Relaxed structures from a DFT study of iPrOH adsorbed on TiN(111), with a full layer of NH in the places of the next N

They can include metastable forms and reference structures, such as a clean host or a free molecule. Learned potentials proposed many of the starting structures, and made any amorphous part.

A slab (C3H20N48O13Ti48), relaxed in r2SCAN+rVV10 with the first 48 atoms held:
132
Lattice="10.3475 0 0 -5.1737 8.9612 0 0 0 31" pbc="T T F"
O 1.725 0 5
O 6.898 0 5
O -0.862 1.494 5
O 4.311 1.494 5
O 1.725 2.987 5
O 6.898 2.987 5
O -0.862 4.481 5
O 4.311 4.481 5
O -3.449 5.974 5
O 1.725 5.974 5
O -0.862 7.468 5
O 4.311 7.468 5
Ti 3.449 0 5.95
Ti 8.623 0 5.95
Ti 0.862 1.494 5.95
Ti 6.036 1.494 5.95
Ti -1.725 2.987 5.95
Ti 3.449 2.987 5.95
Ti 0.862 4.481 5.95
Ti 6.036 4.481 5.95
Ti -1.725 5.974 5.95
Ti 3.449 5.974 5.95
Ti -4.311 7.468 5.95
Ti 0.862 7.468 5.95
N 0 0 7.17
N 5.174 0 7.17
N 2.587 1.494 7.17
N 7.761 1.494 7.17
N 0 2.987 7.17
N 5.174 2.987 7.17
N -2.587 4.481 7.17
N 2.587 4.481 7.17
N 0 5.974 7.17
N 5.174 5.974 7.17
N -2.587 7.468 7.17
N 2.587 7.468 7.17
Ti 1.725 0 8.389
Ti 6.898 0 8.389
Ti -0.862 1.494 8.389
Ti 4.311 1.494 8.389
Ti 1.725 2.987 8.389
Ti 6.898 2.987 8.389
Ti -0.862 4.481 8.389
Ti 4.311 4.481 8.389
Ti -3.449 5.974 8.389
Ti 1.725 5.974 8.389
Ti -0.862 7.468 8.389
Ti 4.311 7.468 8.389
N 3.449 0.001 9.612
N 8.624 0 9.611
N 0.863 1.493 9.611
N 6.036 1.494 9.61
N -1.724 2.987 9.611
N 3.449 2.987 9.611
N 0.862 4.481 9.61
N 6.037 4.481 9.609
N -1.725 5.975 9.611
N 3.449 5.975 9.609
N -4.311 7.468 9.611
N 0.862 7.469 9.611
Ti 0.003 0.003 10.839
Ti 5.176 0.003 10.836
Ti 2.587 1.494 10.839
Ti 7.761 1.494 10.834
Ti 0.001 2.991 10.836
Ti 5.178 2.989 10.832
Ti -2.586 4.481 10.831
Ti 2.586 4.485 10.832
Ti 0 5.975 10.834
Ti 5.171 5.971 10.832
Ti -2.586 7.471 10.839
Ti 2.587 7.469 10.832
N 4.312 4.482 12.048
N -3.45 5.973 12.048
N 4.311 7.467 12.048
N 1.726 0.004 12.061
N 6.898 0.001 12.051
N -0.861 1.495 12.053
N 4.314 1.491 12.051
N 1.721 2.988 12.051
N 6.898 2.987 12.051
N -0.862 4.481 12.051
N 1.724 5.974 12.052
N -0.862 7.47 12.053
Ti 8.618 0.003 13.281
Ti 0.86 1.493 13.301
Ti 6.031 1.499 13.29
Ti -1.724 2.987 13.281
Ti 3.456 3 13.256
Ti 0.869 4.48 13.29
Ti 6.04 4.488 13.283
Ti -1.72 5.971 13.28
Ti 3.454 5.981 13.283
Ti -4.309 7.471 13.28
Ti 0.862 7.469 13.282
Ti -1.725 8.959 13.3
N 5.173 0 14.361
N 2.584 1.49 14.362
N 7.758 1.494 14.355
N 0 2.987 14.36
N 5.168 2.988 14.355
N -2.587 4.481 14.355
N 2.59 4.476 14.355
N 0.001 5.973 14.355
N 5.174 5.976 14.355
N -2.585 7.457 14.352
N 2.587 7.468 14.355
N 5.164 8.957 14.352
H 2.735 1.746 15.329
H 7.758 1.48 15.37
H -0.035 2.98 15.374
H 5.187 3.019 15.369
H 2.608 4.507 15.369
H 7.755 4.477 15.369
H -0.012 5.966 15.37
H 5.189 6 15.37
H -2.598 7.384 15.365
H 2.586 7.462 15.37
H 0.006 8.932 15.375
H 5.11 8.907 15.366
H 1.853 0.211 16.054
H 3.971 1.356 16.916
H 1.695 2.616 16.885
O -3.521 8.817 16.937
C 1.443 2.113 17.824
C 2.141 0.764 17.922
C 3.657 0.89 17.856
H 0.36 1.981 17.856
H -1.053 8.865 17.915
H 1.738 2.769 18.646
H 4.036 1.504 18.677
H 1.87 0.298 18.875

A slab (C3H20N48O13Ti48), relaxed in r2SCAN+rVV10 with the first 48 atoms held:
132
Lattice="10.3475 0 0 -5.1737 8.9612 0 0 0 31" pbc="T T F"
O 1.725 0 5
O 6.898 0 5
O -0.862 1.494 5
O 4.311 1.494 5
O 1.725 2.987 5
O 6.898 2.987 5
O -0.862 4.481 5
O 4.311 4.481 5
O -3.449 5.974 5
O 1.725 5.974 5
O -0.862 7.468 5
O 4.311 7.468 5
Ti 3.449 0 5.95
Ti 8.623 0 5.95
Ti 0.862 1.494 5.95
Ti 6.036 1.494 5.95
Ti -1.725 2.987 5.95
Ti 3.449 2.987 5.95
Ti 0.862 4.481 5.95
Ti 6.036 4.481 5.95
Ti -1.725 5.974 5.95
Ti 3.449 5.974 5.95
Ti -4.311 7.468 5.95
Ti 0.862 7.468 5.95
N 0 0 7.17
N 5.174 0 7.17
N 2.587 1.494 7.17
N 7.761 1.494 7.17
N 0 2.987 7.17
N 5.174 2.987 7.17
N -2.587 4.481 7.17
N 2.587 4.481 7.17
N 0 5.974 7.17
N 5.174 5.974 7.17
N -2.587 7.468 7.17
N 2.587 7.468 7.17
Ti 1.725 0 8.389
Ti 6.898 0 8.389
Ti -0.862 1.494 8.389
Ti 4.311 1.494 8.389
Ti 1.725 2.987 8.389
Ti 6.898 2.987 8.389
Ti -0.862 4.481 8.389
Ti 4.311 4.481 8.389
Ti -3.449 5.974 8.389
Ti 1.725 5.974 8.389
Ti -0.862 7.468 8.389
Ti 4.311 7.468 8.389
N 3.45 -0.001 9.611
N 8.623 0 9.61
N 0.862 1.494 9.609
N 6.036 1.494 9.61
N -1.725 2.988 9.611
N 3.45 2.987 9.609
N 0.862 4.481 9.611
N 6.038 4.481 9.612
N -1.724 5.974 9.613
N 3.45 5.974 9.609
N -4.311 7.467 9.611
N 0.861 7.468 9.611
Ti 0 0.003 10.83
Ti 5.175 -0.001 10.839
Ti 2.584 1.499 10.83
Ti 7.759 1.494 10.834
Ti 0 2.986 10.834
Ti 5.174 2.986 10.832
Ti -2.584 4.482 10.842
Ti 2.592 4.481 10.83
Ti -0.002 5.976 10.841
Ti 5.172 5.976 10.834
Ti -2.584 7.466 10.84
Ti 2.591 7.467 10.832
N 1.723 0.002 12.045
N 4.312 1.496 12.048
N 1.726 2.986 12.048
N 1.728 5.975 12.046
N 4.31 7.468 12.05
N 6.899 0.001 12.05
N -0.862 1.494 12.051
N 6.898 2.987 12.052
N -0.866 4.483 12.058
N 4.311 4.481 12.051
N -3.444 5.973 12.057
N -0.863 7.464 12.061
Ti 3.457 0.007 13.275
Ti 8.623 0.002 13.282
Ti 0.868 1.487 13.284
Ti 6.042 1.505 13.286
Ti -1.718 2.99 13.29
Ti 3.449 2.988 13.282
Ti 0.864 4.474 13.263
Ti 6.034 4.487 13.282
Ti -1.72 5.981 13.324
Ti 3.441 5.976 13.289
Ti 0.863 7.483 13.283
Ti 6.031 7.467 13.272
N 5.175 0.007 14.354
N 2.587 1.491 14.356
N 7.762 1.495 14.357
N 0.004 2.986 14.352
N 5.173 2.989 14.356
N 2.58 4.482 14.356
N 7.757 4.478 14.362
N 0.007 5.979 14.365
N 5.17 5.975 14.353
N -2.595 7.475 14.354
N 2.584 7.467 14.359
N -5.171 8.959 14.355
H 0.261 5.841 15.337
H 5.166 0.036 15.369
H 2.602 1.465 15.37
H 7.754 1.475 15.372
H 0.029 2.939 15.365
H 5.159 2.975 15.37
H 7.709 4.436 15.374
H 2.587 4.451 15.37
H 5.158 5.973 15.367
H 2.567 7.47 15.373
H -2.706 7.607 15.353
H 5.159 8.948 15.369
H -0.932 7.1 16.02
H -0.852 4.628 16.663
H -2.733 6.198 17.049
O -1.001 7.33 16.961
C -1.793 6.334 17.611
C -1.063 5 17.669
H -1.666 4.248 18.186
H -0.118 5.115 18.205
H -2.639 7.822 18.918
C -2.114 6.869 18.99
H -2.738 6.166 19.544
H -1.19 7.029 19.549

A slab (C3H20N48O13Ti48), relaxed in rev-vdW-DF2 with the first 48 atoms held:
132
Lattice="10.362 0 0 -5.181 8.9737 0 0 0 31.0434" pbc="T T F"
O 1.727 0 5.007
O 6.908 0 5.007
O -0.863 1.496 5.007
O 4.317 1.496 5.007
O 1.727 2.991 5.007
O 6.908 2.991 5.007
O -0.863 4.487 5.007
O 4.317 4.487 5.007
O -3.454 5.982 5.007
O 1.727 5.982 5.007
O -0.863 7.479 5.007
O 4.317 7.479 5.007
Ti 3.454 0 5.958
Ti 8.635 0 5.958
Ti 0.863 1.496 5.958
Ti 6.045 1.496 5.958
Ti -1.727 2.991 5.958
Ti 3.454 2.991 5.958
Ti 0.863 4.487 5.958
Ti 6.045 4.487 5.958
Ti -1.727 5.982 5.958
Ti 3.454 5.982 5.958
Ti -4.317 7.479 5.958
Ti 0.863 7.479 5.958
N 0 0 7.18
N 5.181 0 7.18
N 2.591 1.496 7.18
N 7.772 1.496 7.18
N 0 2.991 7.18
N 5.181 2.991 7.18
N -2.591 4.487 7.18
N 2.591 4.487 7.18
N 0 5.982 7.18
N 5.181 5.982 7.18
N -2.591 7.479 7.18
N 2.591 7.479 7.18
Ti 1.727 0 8.401
Ti 6.908 0 8.401
Ti -0.863 1.496 8.401
Ti 4.317 1.496 8.401
Ti 1.727 2.991 8.401
Ti 6.908 2.991 8.401
Ti -0.863 4.487 8.401
Ti 4.317 4.487 8.401
Ti -3.454 5.982 8.401
Ti 1.727 5.982 8.401
Ti -0.863 7.479 8.401
Ti 4.317 7.479 8.401
N 3.453 0 9.624
N 8.636 0 9.624
N 0.864 1.495 9.624
N 6.044 1.496 9.622
N -1.727 2.992 9.622
N 3.454 2.992 9.623
N 0.864 4.487 9.622
N 6.044 4.489 9.625
N -1.728 5.984 9.624
N 3.455 5.983 9.625
N -4.317 7.479 9.626
N 0.864 7.479 9.622
Ti 5.186 0.001 10.847
Ti 7.771 1.5 10.846
Ti -0.002 2.996 10.847
Ti 5.18 2.992 10.849
Ti -2.589 4.487 10.85
Ti 2.591 4.487 10.849
Ti 0.004 5.984 10.846
Ti 2.59 7.479 10.85
Ti 0.002 0 10.856
Ti 2.591 1.497 10.853
Ti 5.183 5.986 10.858
Ti -2.592 7.48 10.856
N 6.907 0.001 12.065
N -0.864 1.498 12.062
N 4.319 1.498 12.065
N 1.728 2.994 12.065
N 6.909 2.991 12.067
N -0.862 4.486 12.065
N 4.318 4.487 12.068
N -3.457 5.987 12.074
N 1.727 5.984 12.067
N -0.861 7.479 12.062
N 4.322 7.478 12.074
N -3.456 8.971 12.077
Ti 3.456 0.014 13.292
Ti 0.874 1.504 13.292
Ti 6.045 1.497 13.296
Ti -1.721 2.984 13.302
Ti 3.46 3.002 13.301
Ti 0.864 4.488 13.296
Ti 6.052 4.488 13.299
Ti -1.725 5.976 13.283
Ti 3.451 5.99 13.299
Ti -4.313 7.486 13.345
Ti 0.854 7.48 13.302
Ti 3.447 8.972 13.283
N -0.002 0.008 14.385
N 5.178 0 14.383
N 2.595 1.504 14.377
N 7.776 1.492 14.382
N 0.001 2.988 14.383
N 5.184 2.993 14.383
N -2.587 4.485 14.378
N 2.591 4.49 14.383
N -0.006 5.984 14.382
N 5.179 5.979 14.387
N -2.582 7.48 14.385
N 2.587 7.48 14.378
H 5.153 0.006 15.407
H 10.184 0.157 15.382
H 2.598 1.509 15.402
H 7.751 1.484 15.406
H 0.019 2.971 15.407
H 5.176 2.972 15.406
H -2.567 4.457 15.402
H 2.576 4.473 15.406
H 5.136 5.905 15.406
H 0 5.958 15.406
H -2.365 7.403 15.381
H 2.553 7.483 15.402
H -3.645 8.641 16.15
H -3.561 6.185 16.865
H 4.554 7.479 16.869
O -3.468 8.945 17.067
C -3.337 6.629 17.849
H -2.246 6.732 17.943
C 4.829 7.892 17.854
C -4.015 7.991 17.989
H 4.369 8.887 17.953
H 6.674 5.931 18.625
H 4.404 7.235 18.628
H -3.772 8.409 18.981

A slab (C3H20N48O13Ti48), relaxed in vdW-DF2 with the first 48 atoms held:
132
Lattice="10.6041 0 0 -5.3021 9.1834 0 0 0 31.7688" pbc="T T F"
O 1.768 0 5.124
O 7.069 0 5.124
O -0.883 1.531 5.124
O 4.418 1.531 5.124
O 1.768 3.061 5.124
O 7.069 3.061 5.124
O -0.883 4.592 5.124
O 4.418 4.592 5.124
O -3.535 6.122 5.124
O 1.768 6.122 5.124
O -0.883 7.653 5.124
O 4.418 7.653 5.124
Ti 3.534 0 6.098
Ti 8.837 0 6.098
Ti 0.883 1.531 6.098
Ti 6.186 1.531 6.098
Ti -1.768 3.061 6.098
Ti 3.534 3.061 6.098
Ti 0.883 4.592 6.098
Ti 6.186 4.592 6.098
Ti -1.768 6.122 6.098
Ti 3.534 6.122 6.098
Ti -4.418 7.653 6.098
Ti 0.883 7.653 6.098
N 0 0 7.348
N 5.302 0 7.348
N 2.651 1.531 7.348
N 7.953 1.531 7.348
N 0 3.061 7.348
N 5.302 3.061 7.348
N -2.651 4.592 7.348
N 2.651 4.592 7.348
N 0 6.122 7.348
N 5.302 6.122 7.348
N -2.651 7.653 7.348
N 2.651 7.653 7.348
Ti 1.768 0 8.597
Ti 7.069 0 8.597
Ti -0.883 1.531 8.597
Ti 4.418 1.531 8.597
Ti 1.768 3.061 8.597
Ti 7.069 3.061 8.597
Ti -0.883 4.592 8.597
Ti 4.418 4.592 8.597
Ti -3.535 6.122 8.597
Ti 1.768 6.122 8.597
Ti -0.883 7.653 8.597
Ti 4.418 7.653 8.597
N 3.534 0 9.848
N 8.838 0 9.848
N 0.884 1.53 9.848
N 6.185 1.531 9.847
N -1.767 3.062 9.846
N 3.535 3.062 9.847
N 0.884 4.592 9.847
N 6.185 4.593 9.848
N -1.768 6.123 9.848
N 3.536 6.123 9.849
N -4.418 7.653 9.849
N 0.884 7.653 9.846
Ti 0.002 -0.001 11.108
Ti 5.308 0 11.1
Ti 2.652 1.532 11.106
Ti 7.953 1.536 11.098
Ti -0.003 3.066 11.1
Ti 5.3 3.061 11.101
Ti -2.649 4.59 11.102
Ti 2.652 4.59 11.101
Ti 0.005 6.125 11.098
Ti 5.304 6.125 11.11
Ti -2.653 7.654 11.108
Ti 2.649 7.654 11.102
N 7.068 0 12.344
N -0.885 1.533 12.341
N 4.419 1.531 12.345
N 1.767 3.062 12.345
N 7.07 3.061 12.345
N -0.883 4.591 12.344
N 4.418 4.591 12.346
N 1.767 6.123 12.345
N -0.881 7.653 12.341
N 7.067 6.124 12.35
N 4.421 7.652 12.351
N -3.536 9.181 12.355
Ti 3.535 0.011 13.609
Ti 0.893 1.537 13.609
Ti 6.186 1.532 13.612
Ti -1.762 3.054 13.62
Ti 3.541 3.072 13.619
Ti 0.884 4.593 13.612
Ti 6.193 4.594 13.613
Ti -1.766 6.116 13.597
Ti 3.533 6.129 13.613
Ti 0.875 7.654 13.62
Ti 3.529 9.182 13.597
Ti -4.414 7.66 13.652
N -0.004 0.006 14.697
N 2.655 1.537 14.693
N 7.956 1.527 14.694
N 0 3.058 14.696
N 5.303 3.062 14.695
N -2.649 4.589 14.692
N 2.651 4.593 14.695
N -0.004 6.123 14.694
N 5.301 6.12 14.7
N -2.643 7.653 14.696
N 2.648 7.654 14.692
N -0.002 9.182 14.696
H 5.282 0.004 15.716
H 10.466 0.11 15.7
H 7.942 1.517 15.714
H 2.663 1.55 15.713
H 0.013 3.046 15.716
H 5.301 3.048 15.715
H -2.637 4.575 15.711
H 2.64 4.585 15.715
H -0.006 6.106 15.714
H 5.268 6.066 15.716
H -2.482 7.587 15.699
H 2.63 7.657 15.711
H -3.703 8.881 16.661
H -3.64 6.375 17.307
H 4.699 7.692 17.319
O -3.54 9.153 17.582
C -3.433 6.786 18.3
C 4.961 8.07 18.312
H -2.351 6.883 18.415
H 4.511 9.056 18.436
C -4.117 8.152 18.479
H 6.807 6.072 19.044
H 4.527 7.395 19.055
H -3.885 8.541 19.473
